Relaxed structures from a DFT study of interstitial H in amorphous Ga-Zn oxide (Ga:Zn = 1:2)

They can include metastable forms and reference structures, such as a clean host or a free molecule. Learned potentials proposed many of the starting structures, and made any amorphous part.

A periodic cell (Ga24HO84Zn48, charge -1), relaxed in r2SCAN:
157
Lattice="12.67 0 0 0 12.67 0 0 0 12.67" pbc="T T T"
O 10.012 7.514 0.003
Ga 0.503 9.078 0.02
O 4.955 5.899 0.097
O 8.716 9.984 0.125
Zn 3.348 10.703 0.123
O 6.7 11.642 0.211
O 6.747 7.999 0.472
Zn 5.784 0.58 0.731
Zn 6.908 6.049 0.891
O 11.926 10.023 0.925
O 3.983 12.368 0.883
Zn 8.752 3.761 1.009
O 11.963 0.816 1.084
Zn 10.217 9.257 1.092
Zn 6.938 9.922 1.077
Ga 10.102 0.639 1.175
Zn 1.009 5.984 1.225
O 1.386 7.902 1.238
Ga 10.21 6.215 1.331
O 9.014 2.029 1.705
Zn 4.278 5.864 1.845
Zn 12.132 11.657 1.863
O 8.634 5.515 2.034
O 3.096 10.058 1.958
O 2.549 5.362 2.239
O 11.899 5.772 2.165
O 6.215 1.124 2.516
Zn 4.481 11.255 2.549
O 10.199 12.004 2.484
O 10.251 7.882 2.638
O 5.941 6.207 2.743
Ga 2.239 8.697 2.721
O 6.021 9.971 2.784
Ga 7.779 1.838 3.091
Zn 5.699 8.062 3.264
O 0.699 11.468 3.251
Zn 12.027 7.483 3.416
Zn 7.428 5.228 3.542
Zn 11.975 4.473 3.635
O 3.71 7.955 3.681
Zn 4.939 1.637 3.837
Ga 2.665 4.475 3.783
Zn 2.073 12.562 3.779
O 0.791 8.678 3.921
O 3.937 12.506 3.922
O 3.617 2.967 4.038
O 7.22 3.359 3.954
Zn 9.151 7.97 4.141
Ga 9.974 11.978 4.324
O 8.644 0.885 4.391
O 0.995 3.919 4.441
Zn 6.939 10.243 4.461
O 10.496 3.768 4.558
O 7.298 8.194 4.639
Ga 0.171 10.335 4.591
O 11.033 10.346 4.767
O 11.98 6.292 5.04
O 8.599 10.918 5.074
O 1.352 0.903 5.25
Zn 10.211 2.072 5.267
O 2.91 5.589 5.299
Zn 2.261 2.492 5.428
O 8.173 5.625 5.375
Ga 3.635 7.339 5.401
O 10.883 0.348 5.603
Zn 10.128 5.275 5.671
O 5.647 1.181 5.775
Zn 7.573 3.717 5.833
Zn 0.931 5.42 5.765
O 5.656 10.643 5.837
Zn 4.479 12.137 5.755
O 5.3 6.695 5.938
Zn 7.621 0.834 6.032
O 9.862 8.057 5.961
Ga 7.105 7.022 6.119
O 1.193 10.807 6.061
Ga 9.649 9.88 6.216
Zn 4.523 4.992 6.622
Zn 11.609 7.436 6.616
Ga 1.525 12.523 6.73
O 8.803 2.468 6.759
O 2.687 8.028 6.771
O 3.299 2.967 6.983
O 6.016 3.786 6.968
Ga 4.953 2.17 7.172
O 3.314 12.556 7.234
Zn 1.683 9.527 7.402
Ga 6.566 10.755 7.396
Zn 11.178 12.451 7.403
O 10.704 5.716 7.495
O 8.033 9.628 7.494
O 10.6 10.601 7.625
O 7.456 12.395 7.566
O 0.877 5.268 7.671
O 0.03 8.422 7.841
O 7.538 6.823 7.892
O 0.305 0.204 8.037
Zn 2.126 6.798 8.127
O 3.591 5.425 8.256
Ga 9.678 2.54 8.419
O 11.444 3.011 8.373
Zn 2.41 3.863 8.462
Ga 11.992 4.758 8.543
Zn 9.372 6.577 8.521
Ga 11.573 9.507 8.795
O 5.421 10.7 8.805
O 9.956 0.721 8.904
O 5.617 1.987 8.878
Zn 6.737 3.638 8.86
Zn 3.705 11.66 8.921
O 2.216 10.344 9.114
Zn 0.199 1.737 9.186
Ga 8.665 9.482 9.207
Ga 8.279 12.629 9.153
O 10.152 8.352 9.3
O 8.573 3.482 9.51
O 1.154 3.29 9.719
Ga 6.888 6.769 9.656
O 6.08 5.069 9.937
Ga 4.194 5.808 9.963
O 2.474 7.083 10.058
O 5.173 7.413 10.092
O 11.852 10.639 10.143
O 8.877 11.095 10.09
O 11.753 5.574 10.182
Zn 5.529 9.448 10.174
O 7.374 8.702 10.256
Zn 0.956 11.364 10.312
Ga 5.527 1.012 10.436
O 8.625 6.391 10.386
O 3.942 0.066 10.507
Zn 2.626 8.986 10.512
O 7.254 0.369 10.592
Zn 10.864 12.214 10.637
O 0.03 0.441 10.777
O 3.728 4.298 10.891
Zn 0.888 6.412 10.885
Zn 10.819 7.246 10.916
Zn 8.641 4.603 11.114
O 12.581 7.992 11.352
Zn 2.069 3.647 11.472
O 4.264 9.38 11.646
H 11.776 2.67 11.772
Zn 5.456 4.005 11.817
Zn 11.787 4.332 11.775
O 1.679 10.248 11.84
Zn 8.289 8.171 11.944
Ga 8.205 11.64 11.863
O 5.237 1.966 12.037
O 9.705 0.042 12.149
Zn 3.359 0.952 12.188
Zn 5.014 7.708 12.194
Ga 0.151 1.485 12.295
O 0.871 5.022 12.254
O 1.855 2.039 12.538
O 7.281 4.348 12.531
O 10.136 4.724 12.633

A periodic cell (Ga24HO84Zn48, charge -1), relaxed in HSE06:
157
Lattice="12.67 0 0 0 12.67 0 0 0 12.67" pbc="T T T"
Ga 0.51 9.072 0.04
O 4.963 5.894 0.096
O 8.721 9.982 0.125
Zn 3.357 10.678 0.124
O 6.719 11.644 0.217
O 6.754 7.996 0.464
Zn 5.79 0.574 0.732
Zn 6.909 6.046 0.892
O 11.929 10.025 0.924
O 3.993 12.35 0.874
Zn 8.76 3.762 1
O 11.961 0.821 1.082
Zn 10.227 9.245 1.082
Zn 6.945 9.921 1.078
Ga 10.104 0.648 1.178
Zn 1.017 5.972 1.234
Ga 10.212 6.211 1.326
O 1.377 7.896 1.26
O 9.013 2.031 1.71
Zn 4.29 5.836 1.836
Zn 12.127 11.659 1.872
O 8.639 5.515 2.025
O 3.106 10.032 1.955
O 2.562 5.344 2.241
O 11.896 5.768 2.164
O 6.212 1.147 2.509
O 10.204 12.022 2.49
O 10.25 7.88 2.637
Zn 4.47 11.244 2.551
O 5.941 6.204 2.743
Ga 2.236 8.695 2.733
O 6.025 9.965 2.783
Ga 7.777 1.839 3.092
O 0.71 11.463 3.244
Zn 5.69 8.059 3.272
Zn 12.026 7.48 3.414
Zn 7.437 5.227 3.535
Zn 11.974 4.464 3.632
O 3.703 7.959 3.698
Zn 4.927 1.623 3.835
Ga 2.663 4.468 3.786
Zn 2.058 12.588 3.778
O 0.787 8.686 3.922
O 3.926 12.498 3.921
O 3.604 2.959 4.028
O 7.235 3.362 3.951
Zn 9.154 7.991 4.144
Ga 9.974 11.979 4.324
O 8.628 0.882 4.393
O 0.996 3.923 4.442
Zn 6.931 10.236 4.468
O 10.504 3.771 4.566
O 7.295 8.191 4.639
Ga 0.174 10.343 4.589
O 11.041 10.359 4.769
O 11.984 6.296 5.043
O 8.607 10.904 5.054
O 1.351 0.906 5.258
Zn 10.188 2.075 5.263
O 2.913 5.584 5.295
Zn 2.258 2.495 5.428
O 8.172 5.629 5.374
Ga 3.63 7.334 5.407
O 10.871 0.354 5.594
Zn 10.133 5.282 5.669
O 5.638 1.185 5.779
Zn 7.569 3.724 5.83
Zn 0.93 5.417 5.766
O 5.664 10.656 5.843
Zn 4.471 12.137 5.755
O 5.296 6.702 5.943
Zn 7.611 0.837 6.039
O 9.866 8.075 5.958
Ga 7.101 7.021 6.111
O 1.184 10.81 6.063
Ga 9.651 9.892 6.216
Zn 4.528 5 6.628
Zn 11.606 7.442 6.614
Ga 1.518 12.522 6.731
O 8.799 2.475 6.763
O 2.679 8.019 6.773
O 3.294 2.95 6.989
O 6.012 3.785 6.965
Ga 4.953 2.177 7.172
O 3.3 12.539 7.229
Zn 1.677 9.526 7.4
Ga 6.567 10.761 7.4
Zn 11.175 12.464 7.394
O 10.699 5.726 7.496
O 8.037 9.643 7.498
O 10.591 10.615 7.621
O 7.459 12.394 7.574
O 0.871 5.268 7.673
O 0.012 8.446 7.835
O 7.534 6.842 7.882
O 0.297 0.225 8.023
Zn 2.14 6.785 8.133
O 3.594 5.414 8.262
Ga 9.675 2.544 8.422
O 11.434 3.028 8.389
Zn 2.412 3.854 8.463
Ga 11.984 4.771 8.539
Zn 9.367 6.601 8.515
Ga 11.558 9.524 8.784
O 5.415 10.691 8.794
O 9.946 0.73 8.906
O 5.616 1.985 8.872
Zn 6.736 3.63 8.859
Zn 3.702 11.656 8.92
O 2.21 10.343 9.117
Zn 0.19 1.739 9.196
Ga 8.659 9.489 9.208
Ga 8.278 12.63 9.159
O 10.149 8.367 9.304
O 8.569 3.474 9.51
Ga 6.889 6.765 9.643
O 1.167 3.277 9.725
O 6.082 5.07 9.924
Ga 4.203 5.798 9.964
O 2.477 7.078 10.058
O 5.18 7.401 10.086
O 11.841 10.645 10.136
O 8.869 11.098 10.094
O 11.76 5.58 10.179
O 7.374 8.701 10.249
Zn 5.531 9.439 10.16
Zn 0.947 11.344 10.331
Ga 5.526 1.013 10.431
O 8.618 6.394 10.373
O 3.943 0.078 10.495
Zn 2.623 8.983 10.51
O 7.247 0.364 10.588
Zn 10.866 12.224 10.643
O 0.031 0.44 10.788
O 3.732 4.304 10.899
Zn 0.894 6.412 10.892
Zn 10.837 7.258 10.917
Zn 8.636 4.61 11.107
O 12.592 7.988 11.376
Zn 2.073 3.642 11.475
O 4.266 9.367 11.631
H 11.784 2.661 11.767
Zn 5.458 4.001 11.824
Zn 11.795 4.335 11.77
Zn 8.291 8.177 11.938
O 1.678 10.235 11.851
Ga 8.214 11.637 11.867
O 5.242 1.96 12.032
O 9.703 0.044 12.158
Zn 3.374 0.948 12.193
Zn 5.036 7.701 12.178
Ga 0.162 1.482 12.301
O 0.877 5.021 12.257
O 1.862 2.03 12.542
O 7.288 4.346 12.528
O 10.144 4.721 12.629
O 10.012 7.505 12.668
